Relaxed structures: Pnma CoB(001) on Pnma TiSi(110)

5 cells of CoB(001) on 2 of TiSi(110), with [100] along [001]; the film is strained by −2.1% and −2.3% in the plane and +2.0% along its normal. The learned potential PET-MAD placed the film on the substrate, for up to three pairs of terminations. DFT then relaxed up to 6 Å on each side of the interface, with the rest of the substrate held and the rest of the film rigid, and the same atoms of each slab alone.

The interface (60 B, 60 Co, 32 Si and 32 Ti atoms), relaxed in r2SCAN+rVV10:
184
Lattice="4.9881 0 0 0 14.8865 0 0 0 38.4" pbc="T T F"
Ti 1.946 5.649 7.419
Ti 1.946 13.092 7.419
Si 4.44 4.837 7.49
Si 4.44 12.28 7.49
Si 1.782 0.674 7.715
Si 1.782 8.117 7.715
Ti 4.365 7.326 8.369
Ti 4.365 14.769 8.369
Ti 0.637 2.788 8.796
Ti 0.637 10.232 8.796
Si 3.182 2.089 8.966
Si 3.182 9.532 8.966
Si 0.682 5.229 9.479
Si 0.682 12.672 9.479
Ti 3.116 4.489 9.853
Ti 3.116 11.932 9.853
Ti 1.85 7.371 10.297
Ti 1.85 14.814 10.297
Si 4.242 6.614 10.76
Si 4.242 14.057 10.76
Si 1.804 2.362 10.994
Si 1.804 9.805 10.994
Ti 4.354 1.622 11.398
Ti 4.354 9.065 11.398
Ti 0.635 4.475 11.905
Ti 0.635 11.918 11.905
Si 3.214 3.738 12.301
Si 3.214 11.181 12.301
Si 0.722 6.939 12.571
Si 0.722 14.382 12.571
Ti 3.133 6.191 12.989
Ti 3.133 13.634 12.989
Ti 1.855 1.627 13.459
Ti 1.855 9.07 13.459
Si 4.262 0.883 13.866
Si 4.265 8.296 13.912
Si 1.783 11.536 14.148
Si 1.799 4.134 14.152
Ti 4.376 3.369 14.543
Ti 4.359 10.785 14.539
Ti 0.625 13.665 15.003
Ti 0.647 6.224 15.111
Si 3.223 12.908 15.445
Si 3.217 5.474 15.572
Si 0.736 1.243 15.684
Si 0.744 8.681 15.759
Ti 3.135 0.481 16.199
Ti 3.112 7.943 16.296
Ti 1.914 3.339 16.515
Ti 1.897 10.844 16.575
Si 4.339 2.667 16.975
Si 4.376 10.12 16.979
Si 1.73 13.305 17.233
Si 1.737 5.749 17.514
Ti 4.323 12.526 17.753
Ti 0.575 0.477 18.087
Ti 4.245 5.049 18.079
Ti 0.499 8 18.244
Si 0.936 3.107 18.766
Si 2.987 14.467 18.865
Si 3.009 7.201 19.043
Si 1.57 11.733 18.986
Ti 3.269 1.999 19.085
Ti 3.223 9.861 19.084
Co 0.991 13.572 20.125
B 4.573 0.167 20.223
B 4.682 6.174 20.203
B 4.703 11.863 20.182
Co 1.021 4.755 20.264
Co 0.967 1.608 20.389
B 4.662 3.199 20.39
Co 1.168 7.561 20.438
B 4.662 8.856 20.353
Co 1.062 10.216 20.431
Co 2.849 11.999 21.113
Co 2.818 0.056 21.214
B 4.221 10.445 21.214
B 4.287 13.459 21.167
B 4.194 1.628 21.294
Co 2.858 3.152 21.312
B 4.292 4.642 21.267
Co 2.929 6.088 21.264
B 4.368 7.495 21.42
Co 2.942 8.916 21.422
Co 0.355 0.077 22.218
Co 0.381 11.969 22.171
B 1.792 13.47 22.202
B 1.81 1.591 22.267
Co 0.382 3.102 22.301
B 1.825 4.586 22.28
Co 0.403 6.044 22.325
B 1.833 10.476 22.282
B 1.827 7.523 22.396
Co 0.367 9.01 22.37
B 2.147 0.072 23.227
B 2.153 12.001 23.2
Co 3.6 13.463 23.226
Co 3.59 1.565 23.263
B 2.162 3.076 23.271
Co 3.609 4.574 23.291
B 2.164 6.031 23.31
Co 3.615 7.492 23.345
B 2.17 9.02 23.329
Co 3.601 10.544 23.264
B 4.637 0.075 24.241
Co 1.098 1.563 24.227
Co 1.099 10.541 24.239
B 4.641 12.002 24.246
Co 1.102 13.476 24.196
B 4.641 3.059 24.258
Co 1.105 4.538 24.256
B 4.664 6.031 24.287
Co 1.105 7.531 24.288
B 4.643 9.028 24.277
Co 2.864 0.088 25.263
B 4.303 1.571 25.252
Co 2.864 3.065 25.263
B 4.303 4.549 25.252
Co 2.864 6.042 25.263
B 4.303 7.526 25.252
Co 2.864 9.02 25.263
B 4.303 10.503 25.252
Co 2.864 11.997 25.263
B 4.303 13.481 25.252
Co 0.371 0.088 26.217
B 1.809 1.571 26.229
Co 0.371 3.065 26.217
B 1.809 4.548 26.229
Co 0.371 6.042 26.217
B 1.809 7.526 26.229
Co 0.371 9.02 26.217
B 1.809 10.503 26.229
Co 0.371 11.997 26.217
B 1.809 13.48 26.229
B 2.149 0.084 27.218
Co 3.578 1.574 27.203
B 2.149 3.061 27.218
Co 3.578 4.551 27.203
B 2.149 6.039 27.218
Co 3.578 7.529 27.203
B 2.149 9.016 27.218
Co 3.578 10.506 27.203
B 2.149 11.993 27.218
Co 3.578 13.484 27.203
B 4.673 0.085 28.188
Co 1.089 1.573 28.177
B 4.673 3.063 28.188
Co 1.089 4.551 28.177
B 4.673 6.04 28.188
Co 1.089 7.528 28.177
B 4.673 9.017 28.188
Co 1.089 10.505 28.177
B 4.673 11.995 28.188
Co 1.089 13.483 28.177
Co 2.911 0.085 29.149
Co 2.911 3.062 29.149
Co 2.911 6.04 29.149
Co 2.911 9.017 29.149
Co 2.911 11.994 29.149
B 4.288 1.574 29.169
B 4.288 4.551 29.169
B 4.288 7.528 29.169
B 4.288 10.506 29.169
B 4.288 13.483 29.169
Co 0.405 0.084 30.133
Co 0.405 3.061 30.133
Co 0.405 6.039 30.133
Co 0.405 9.016 30.133
Co 0.405 11.993 30.133
B 1.664 1.573 30.437
B 1.664 4.55 30.437
B 1.664 7.528 30.437
B 1.664 10.505 30.437
B 1.664 13.482 30.437
Co 3.51 1.572 31.038
Co 3.51 4.55 31.038
Co 3.51 7.527 31.038
Co 3.51 10.504 31.038
Co 3.51 13.482 31.038
B 2.236 0.085 31.068
B 2.236 3.063 31.068
B 2.236 6.04 31.068
B 2.236 9.017 31.068
B 2.236 11.995 31.068

The strained slab of Pnma CoB(001) alone (60 B and 60 Co atoms), relaxed in r2SCAN+rVV10:
120
Lattice="4.9881 0 0 0 14.8865 0 0 0 24" pbc="T T F"
B 4.645 0.08 6.633
B 4.645 3.057 6.633
B 4.645 6.036 6.633
B 4.645 9.011 6.633
B 4.645 11.99 6.633
Co 0.962 1.568 6.7
Co 0.961 4.546 6.7
Co 0.962 7.524 6.7
Co 0.961 10.501 6.7
Co 0.962 13.479 6.7
B 4.072 4.546 7.241
B 4.072 10.501 7.24
B 4.077 1.569 7.252
B 4.079 7.524 7.258
B 4.077 13.478 7.254
Co 2.817 0.08 7.549
Co 2.817 3.057 7.548
Co 2.817 6.036 7.549
Co 2.817 9.011 7.549
Co 2.817 11.99 7.549
Co 0.42 0.08 8.559
B 1.778 1.569 8.568
Co 0.421 3.058 8.559
B 1.779 4.546 8.568
Co 0.42 6.035 8.559
B 1.778 7.524 8.569
Co 0.42 9.012 8.559
B 1.779 10.501 8.568
Co 0.42 11.989 8.559
B 1.778 13.478 8.569
B 2.19 0.08 9.547
Co 3.594 1.569 9.534
B 2.19 3.058 9.546
Co 3.595 4.546 9.535
B 2.19 6.035 9.547
Co 3.594 7.524 9.534
B 2.19 9.012 9.547
Co 3.595 10.501 9.535
B 2.19 11.99 9.547
Co 3.594 13.478 9.534
B 4.635 0.079 10.521
Co 1.086 1.569 10.515
B 4.635 3.057 10.521
Co 1.086 4.546 10.515
B 4.635 6.034 10.521
Co 1.086 7.524 10.515
B 4.635 9.011 10.521
Co 1.086 10.501 10.515
B 4.635 11.988 10.521
Co 1.086 13.478 10.515
Co 2.851 0.083 11.524
B 4.29 1.566 11.513
Co 2.851 3.06 11.524
B 4.29 4.543 11.513
Co 2.851 6.037 11.524
B 4.29 7.521 11.513
Co 2.851 9.015 11.524
B 4.29 10.498 11.513
Co 2.851 11.992 11.524
B 4.29 13.475 11.513
Co 0.357 0.082 12.478
B 1.795 1.566 12.491
Co 0.357 3.06 12.478
B 1.795 4.543 12.491
Co 0.357 6.037 12.478
B 1.795 7.52 12.491
Co 0.357 9.014 12.478
B 1.795 10.498 12.491
Co 0.357 11.992 12.478
B 1.795 13.475 12.491
B 2.136 0.079 13.479
Co 3.564 1.569 13.464
B 2.136 3.056 13.479
Co 3.564 4.546 13.464
B 2.136 6.033 13.479
Co 3.564 7.524 13.464
B 2.136 9.011 13.479
Co 3.564 10.501 13.464
B 2.136 11.988 13.479
Co 3.564 13.478 13.464
B 4.66 0.08 14.449
Co 1.076 1.568 14.438
B 4.66 3.058 14.449
Co 1.076 4.545 14.438
B 4.66 6.035 14.449
Co 1.076 7.523 14.438
B 4.66 9.012 14.449
Co 1.076 10.5 14.438
B 4.66 11.989 14.449
Co 1.076 13.477 14.438
Co 2.897 0.08 15.411
B 4.275 1.569 15.43
Co 2.897 3.057 15.411
B 4.275 4.546 15.43
Co 2.897 6.035 15.411
B 4.275 7.523 15.43
Co 2.897 9.012 15.411
B 4.275 10.501 15.43
Co 2.897 11.989 15.411
B 4.275 13.478 15.43
Co 0.392 0.079 16.395
Co 0.392 3.056 16.395
Co 0.392 6.034 16.395
Co 0.392 9.011 16.395
Co 0.392 11.988 16.395
B 1.651 1.568 16.698
B 1.651 4.545 16.698
B 1.651 7.522 16.698
B 1.651 10.5 16.698
B 1.651 13.477 16.698
B 2.222 0.08 17.33
Co 3.497 1.567 17.299
B 2.222 3.058 17.33
Co 3.497 4.544 17.299
B 2.222 6.035 17.33
Co 3.497 7.522 17.299
B 2.222 9.012 17.33
Co 3.497 10.499 17.299
B 2.222 11.989 17.33
Co 3.497 13.476 17.299

The interface (60 B, 60 Co, 32 Si and 32 Ti atoms), relaxed in r2SCAN+rVV10:
184
Lattice="4.9881 0 0 0 14.8865 0 0 0 38.4" pbc="T T F"
Si 1.836 0.611 7.232
Si 1.836 8.054 7.232
Ti 4.349 0.014 7.85
Ti 4.349 7.457 7.85
Si 3.133 2.145 8.433
Ti 0.602 2.746 8.35
Si 3.133 9.588 8.433
Ti 0.602 10.189 8.35
Si 0.633 5.261 8.704
Si 0.633 12.705 8.704
Ti 3.092 4.509 9.362
Ti 3.092 11.953 9.362
Ti 1.853 7.362 9.761
Ti 1.853 14.805 9.761
Si 4.268 6.593 10.18
Si 4.268 14.037 10.18
Si 1.816 2.371 10.484
Si 1.816 9.814 10.484
Ti 4.36 1.622 10.858
Ti 4.36 9.065 10.858
Ti 0.645 4.509 11.3
Ti 0.645 11.952 11.3
Si 3.232 3.751 11.766
Si 3.232 11.195 11.766
Si 0.725 6.955 12.033
Si 0.725 14.399 12.033
Ti 3.129 6.202 12.453
Ti 3.129 13.646 12.453
Ti 1.855 1.627 12.905
Ti 1.855 9.07 12.905
Si 4.266 0.879 13.322
Si 4.266 8.322 13.322
Si 1.772 4.101 13.601
Si 1.772 11.544 13.601
Ti 4.349 3.353 14.018
Ti 4.349 10.796 14.018
Ti 0.638 13.685 14.439
Ti 0.619 6.223 14.513
Si 3.175 5.491 14.876
Si 3.243 12.91 14.854
Si 0.682 1.302 15.179
Si 0.723 8.675 15.248
Ti 3.102 0.53 15.481
Ti 3.151 7.939 15.625
Ti 1.9 10.805 16.085
Ti 1.778 3.412 16.174
Si 4.171 2.586 16.639
Si 4.293 10.051 16.555
Si 1.784 13.281 16.624
Si 1.826 5.903 16.815
Ti 4.39 5.138 17.001
Ti 4.411 12.529 17.097
Ti 0.679 0.476 17.597
Si 3.234 14.651 17.763
Ti 0.662 8.031 17.878
Si 3.14 7.315 18.195
Si 0.765 10.6 18.419
Si 0.543 2.884 18.603
Ti 3.171 9.826 18.931
Ti 2.408 4.61 19.074
Ti 2.014 12.994 19.105
Ti 2.858 1.635 19.203
Si 4.68 5.935 19.29
Co 4.594 14.259 19.441
Si 4.43 12.103 19.641
Co 0.088 1.47 20.428
B 1.548 8.767 20.425
B 1.348 14.788 20.431
B 1.514 2.903 20.521
Co 0.019 4.194 20.46
B 1.327 5.897 20.602
Co 0.037 7.567 20.578
Co 0.056 10.112 20.593
B 1.374 11.649 20.613
B 1.866 1.347 21.419
Co 3.219 5.84 21.421
B 1.591 13.254 21.378
Co 3.172 14.68 21.421
Co 3.215 2.914 21.491
B 1.773 4.384 21.478
B 1.803 7.342 21.486
Co 3.197 8.782 21.534
B 1.858 10.237 21.499
Co 3.202 11.805 21.474
B 4.228 1.355 22.406
Co 0.67 14.766 22.4
Co 0.712 2.817 22.455
B 4.262 4.339 22.484
Co 0.664 5.843 22.493
B 4.243 7.328 22.511
Co 0.721 8.829 22.534
B 4.239 10.289 22.507
Co 0.657 11.776 22.484
B 4.254 13.272 22.498
Co 2.462 1.346 23.446
B 3.899 2.839 23.446
B 3.889 14.758 23.417
Co 2.453 4.356 23.47
B 3.889 5.827 23.462
Co 2.455 7.293 23.484
B 3.905 8.807 23.499
Co 2.465 10.311 23.489
B 3.885 11.793 23.474
Co 2.427 13.274 23.462
Co 4.948 1.353 24.414
B 1.416 2.839 24.439
Co 4.957 4.329 24.427
Co 4.95 7.311 24.449
Co 4.946 13.286 24.429
B 1.408 14.763 24.437
B 1.405 5.823 24.462
B 1.414 8.805 24.463
Co 4.953 10.306 24.455
B 1.405 11.788 24.457
B 1.751 1.359 25.442
B 1.751 4.336 25.442
B 1.751 7.313 25.442
B 1.751 10.291 25.442
B 1.751 13.268 25.442
Co 3.19 2.853 25.453
Co 3.19 5.83 25.453
Co 3.19 8.807 25.453
Co 3.19 11.784 25.453
Co 3.19 14.762 25.453
B 4.246 1.358 26.419
Co 0.696 2.852 26.407
B 4.246 4.336 26.419
Co 0.696 5.83 26.407
B 4.246 7.313 26.419
Co 0.696 8.807 26.407
B 4.246 10.29 26.419
Co 0.696 11.784 26.407
B 4.246 13.268 26.419
Co 0.696 14.761 26.407
Co 2.477 1.362 27.393
B 3.905 2.849 27.408
Co 2.477 4.339 27.393
B 3.905 5.826 27.408
Co 2.477 7.316 27.393
B 3.905 8.803 27.408
Co 2.477 10.293 27.393
B 3.905 11.781 27.408
Co 2.477 13.271 27.393
B 3.905 14.758 27.408
Co 4.965 1.361 28.367
B 1.381 2.85 28.378
Co 4.965 4.338 28.367
B 1.381 5.827 28.378
Co 4.965 7.315 28.367
B 1.381 8.805 28.378
Co 4.965 10.293 28.367
B 1.381 11.782 28.378
Co 4.965 13.27 28.367
B 1.381 14.759 28.378
Co 3.144 2.85 29.34
Co 3.144 5.827 29.34
Co 3.144 8.804 29.34
Co 3.144 11.782 29.34
Co 3.144 14.759 29.34
B 1.766 1.361 29.359
B 1.766 4.338 29.359
B 1.766 7.316 29.359
B 1.766 10.293 29.359
B 1.766 13.27 29.359
Co 0.661 2.849 30.323
Co 0.661 5.826 30.323
Co 0.661 8.803 30.323
Co 0.661 11.781 30.323
Co 0.661 14.758 30.323
B 4.39 1.361 30.627
B 4.39 4.338 30.627
B 4.39 7.315 30.627
B 4.39 10.292 30.627
B 4.39 13.27 30.627
Co 2.544 1.36 31.227
Co 2.544 4.337 31.227
Co 2.544 7.314 31.227
Co 2.544 10.291 31.227
Co 2.544 13.269 31.227
B 3.819 2.85 31.258
B 3.819 5.827 31.258
B 3.819 8.805 31.258
B 3.819 11.782 31.258
B 3.819 14.759 31.258

The interface (60 B, 60 Co, 32 Si and 32 Ti atoms), relaxed in r2SCAN+rVV10:
184
Lattice="4.9881 0 0 0 14.8865 0 0 0 38.4" pbc="T T F"
Ti 1.946 5.649 7.402
Ti 1.946 13.092 7.402
Si 4.44 4.837 7.473
Si 4.44 12.28 7.473
Si 1.782 0.674 7.698
Si 1.782 8.117 7.698
Ti 4.365 7.326 8.352
Ti 4.365 14.769 8.352
Ti 0.637 2.788 8.779
Ti 0.637 10.232 8.779
Si 3.182 2.089 8.949
Si 3.182 9.532 8.949
Si 0.682 5.229 9.462
Si 0.682 12.672 9.462
Ti 3.116 4.489 9.836
Ti 3.116 11.932 9.836
Ti 1.85 7.371 10.28
Ti 1.85 14.814 10.28
Si 4.242 6.614 10.743
Si 4.242 14.057 10.743
Si 1.804 2.362 10.977
Si 1.804 9.805 10.977
Ti 4.354 1.622 11.382
Ti 4.354 9.065 11.382
Ti 0.635 4.475 11.888
Ti 0.635 11.918 11.888
Si 3.214 3.738 12.284
Si 3.214 11.181 12.284
Si 0.722 6.939 12.555
Si 0.722 14.382 12.555
Ti 3.133 6.191 12.972
Ti 3.133 13.634 12.972
Ti 1.855 1.627 13.442
Ti 1.855 9.07 13.442
Si 4.258 0.866 13.869
Si 4.277 8.314 13.886
Si 1.763 4.109 14.116
Si 1.803 11.556 14.146
Ti 4.337 3.365 14.524
Ti 4.385 10.795 14.558
Ti 0.626 6.221 15.042
Ti 0.647 13.661 15.062
Si 3.165 5.505 15.411
Si 3.231 12.915 15.502
Si 0.706 1.237 15.706
Si 0.794 8.664 15.726
Ti 3.108 0.476 16.209
Ti 3.207 7.93 16.267
Ti 1.785 3.383 16.526
Ti 1.986 10.795 16.549
Si 4.168 2.633 16.931
Si 4.437 10.082 17.019
Si 1.819 5.763 17.422
Si 1.788 13.245 17.422
Ti 4.329 5.088 17.549
Ti 4.351 12.503 17.86
Ti 0.47 0.549 18.125
Ti 0.817 7.979 18.241
Si 0.489 3.271 18.764
Si 3.26 6.954 18.907
Si 1.13 10.813 18.856
Si 3.07 14.594 18.965
Ti 2.851 2.365 19.112
Ti 3.263 9.512 19.121
B 1.481 0.497 20.289
Co 4.763 4.996 20.315
B 0.924 9.351 20.277
B 1.254 6.349 20.371
Co 4.707 7.732 20.449
Co 4.779 13.912 20.377
Co 4.949 1.779 20.492
Co 4.676 11.09 20.476
B 1.186 12.433 20.468
B 1.316 3.406 20.585
Co 2.245 7.914 21.046
Co 2.227 10.87 21.144
Co 2.244 4.916 21.342
Co 2.258 13.868 21.268
B 3.742 0.445 21.45
B 3.733 3.409 21.351
B 3.668 6.366 21.431
B 3.773 9.406 21.368
B 3.634 12.422 21.412
Co 2.366 1.918 21.46
B 4.028 4.896 22.34
Co 0.564 0.417 22.442
B 4.111 1.935 22.416
Co 0.518 3.434 22.398
Co 0.526 6.403 22.391
B 3.986 7.889 22.354
Co 0.54 9.38 22.354
B 3.986 10.892 22.368
Co 0.512 12.39 22.409
B 4.021 13.856 22.388
Co 3.004 6.426 23.342
B 1.553 7.901 23.343
Co 3.004 9.38 23.301
B 1.552 10.868 23.335
Co 2.998 12.349 23.35
Co 3.027 0.445 23.378
B 1.572 1.936 23.391
Co 3.025 3.434 23.359
B 1.573 4.925 23.353
B 1.577 13.841 23.376
B 1.221 6.41 24.342
B 1.232 9.385 24.34
B 1.231 0.442 24.37
Co 4.78 1.946 24.379
B 1.238 3.44 24.36
Co 4.767 4.919 24.364
Co 4.756 7.905 24.356
Co 4.758 10.86 24.355
B 1.223 12.354 24.354
Co 4.764 13.837 24.38
B 3.718 0.45 25.332
Co 2.28 1.944 25.32
B 3.718 3.428 25.332
Co 2.28 4.921 25.32
B 3.718 6.405 25.332
Co 2.28 7.899 25.32
B 3.718 9.382 25.332
Co 2.28 10.876 25.32
B 3.718 12.36 25.332
Co 2.28 13.853 25.32
Co 0.503 0.444 26.344
B 4.054 1.937 26.333
Co 0.503 3.421 26.344
B 4.054 4.914 26.333
Co 0.503 6.398 26.344
B 4.054 7.891 26.333
Co 0.503 9.376 26.344
B 4.054 10.869 26.333
Co 0.503 12.353 26.344
B 4.054 13.846 26.333
Co 3.002 0.449 27.289
B 1.563 1.936 27.305
Co 3.002 3.427 27.289
B 1.563 4.913 27.305
Co 3.002 6.404 27.289
B 1.563 7.891 27.305
Co 3.002 9.381 27.289
B 1.563 10.868 27.305
Co 3.002 12.358 27.289
B 1.563 13.845 27.305
B 1.213 0.447 28.291
Co 4.773 1.936 28.294
B 1.213 3.424 28.291
Co 4.773 4.913 28.294
B 1.213 6.402 28.291
Co 4.773 7.89 28.294
B 1.213 9.379 28.291
Co 4.773 10.867 28.294
B 1.213 12.356 28.291
Co 4.773 13.845 28.294
Co 2.293 1.936 29.212
Co 2.293 4.913 29.212
Co 2.293 7.891 29.212
Co 2.293 10.868 29.212
Co 2.293 13.845 29.212
B 3.749 0.448 29.295
B 3.749 3.425 29.295
B 3.749 6.402 29.295
B 3.749 9.38 29.295
B 3.749 12.357 29.295
Co 0.528 0.448 30.332
B 4.093 1.936 30.315
Co 0.528 3.425 30.332
B 4.093 4.913 30.315
Co 0.528 6.402 30.332
B 4.093 7.89 30.315
Co 0.528 9.38 30.332
B 4.093 10.868 30.315
Co 0.528 12.357 30.332
B 4.093 13.845 30.315
Co 2.893 0.445 31.108
B 1.549 1.935 31.114
Co 2.893 3.422 31.108
B 1.549 4.912 31.114
Co 2.893 6.4 31.108
B 1.549 7.89 31.114
Co 2.893 9.377 31.108
B 1.549 10.867 31.114
Co 2.893 12.354 31.108
B 1.549 13.844 31.114

The strained slab of Pnma CoB(001) alone (60 B and 60 Co atoms), relaxed in r2SCAN+rVV10:
120
Lattice="4.9881 0 0 0 14.8865 0 0 0 24" pbc="T T F"
B 1.299 0.489 6.74
Co 4.908 1.977 6.682
B 1.299 3.466 6.74
Co 4.908 4.955 6.682
B 1.299 6.443 6.74
Co 4.908 7.932 6.682
B 1.299 9.421 6.74
Co 4.908 10.909 6.682
B 1.299 12.398 6.74
Co 4.908 13.887 6.682
B 3.703 0.489 7.477
Co 2.278 1.978 7.511
B 3.703 3.466 7.477
Co 2.278 4.955 7.511
B 3.703 6.444 7.477
Co 2.278 7.932 7.511
B 3.703 9.421 7.477
Co 2.278 10.91 7.511
B 3.703 12.398 7.477
Co 2.278 13.887 7.511
B 4.06 1.978 8.511
B 4.06 4.955 8.511
B 4.06 7.932 8.511
B 4.06 10.909 8.511
B 4.06 13.887 8.511
Co 0.525 0.489 8.606
Co 0.525 3.466 8.606
Co 0.525 6.443 8.606
Co 0.525 9.42 8.606
Co 0.525 12.398 8.606
Co 3.051 0.49 9.498
B 1.602 1.978 9.538
Co 3.051 3.467 9.498
B 1.602 4.955 9.538
Co 3.051 6.444 9.498
B 1.602 7.932 9.538
Co 3.051 9.421 9.498
B 1.602 10.91 9.538
Co 3.051 12.399 9.498
B 1.602 13.887 9.538
B 1.263 0.489 10.523
Co 4.797 1.976 10.544
B 1.263 3.466 10.523
Co 4.797 4.953 10.544
B 1.263 6.444 10.523
Co 4.797 7.93 10.544
B 1.263 9.421 10.523
Co 4.797 10.908 10.544
B 1.263 12.398 10.523
Co 4.797 13.885 10.544
B 3.752 0.488 11.5
Co 2.314 1.982 11.488
B 3.752 3.465 11.5
Co 2.314 4.959 11.488
B 3.752 6.442 11.5
Co 2.314 7.936 11.488
B 3.752 9.42 11.5
Co 2.314 10.914 11.488
B 3.752 12.397 11.5
Co 2.314 13.891 11.488
Co 0.537 0.481 12.512
B 4.088 1.974 12.5
Co 0.537 3.458 12.512
B 4.088 4.951 12.5
Co 0.537 6.436 12.512
B 4.088 7.929 12.5
Co 0.537 9.413 12.512
B 4.088 10.906 12.5
Co 0.537 12.39 12.512
B 4.088 13.883 12.5
Co 3.036 0.486 13.457
B 1.597 1.973 13.472
Co 3.036 3.464 13.457
B 1.597 4.951 13.472
Co 3.036 6.441 13.457
B 1.597 7.928 13.472
Co 3.036 9.419 13.457
B 1.597 10.905 13.472
Co 3.036 12.396 13.457
B 1.597 13.883 13.472
B 1.247 0.485 14.458
Co 4.807 1.973 14.462
B 1.247 3.462 14.458
Co 4.807 4.95 14.462
B 1.247 6.439 14.458
Co 4.807 7.928 14.462
B 1.247 9.416 14.458
Co 4.807 10.905 14.462
B 1.247 12.394 14.458
Co 4.807 13.882 14.462
Co 2.327 1.973 15.38
Co 2.327 4.951 15.38
Co 2.327 7.928 15.38
Co 2.327 10.905 15.38
Co 2.327 13.883 15.38
B 3.784 0.485 15.463
B 3.784 3.462 15.463
B 3.784 6.44 15.463
B 3.784 9.417 15.463
B 3.784 12.394 15.463
Co 0.562 0.485 16.5
B 4.127 1.973 16.483
Co 0.562 3.463 16.5
B 4.127 4.95 16.483
Co 0.562 6.44 16.5
B 4.127 7.928 16.483
Co 0.562 9.417 16.5
B 4.127 10.905 16.483
Co 0.562 12.394 16.5
B 4.127 13.882 16.483
Co 2.927 0.483 17.276
B 1.583 1.972 17.281
Co 2.927 3.46 17.276
B 1.583 4.95 17.281
Co 2.927 6.437 17.276
B 1.583 7.927 17.281
Co 2.927 9.414 17.276
B 1.583 10.904 17.281
Co 2.927 12.392 17.276
B 1.583 13.882 17.281
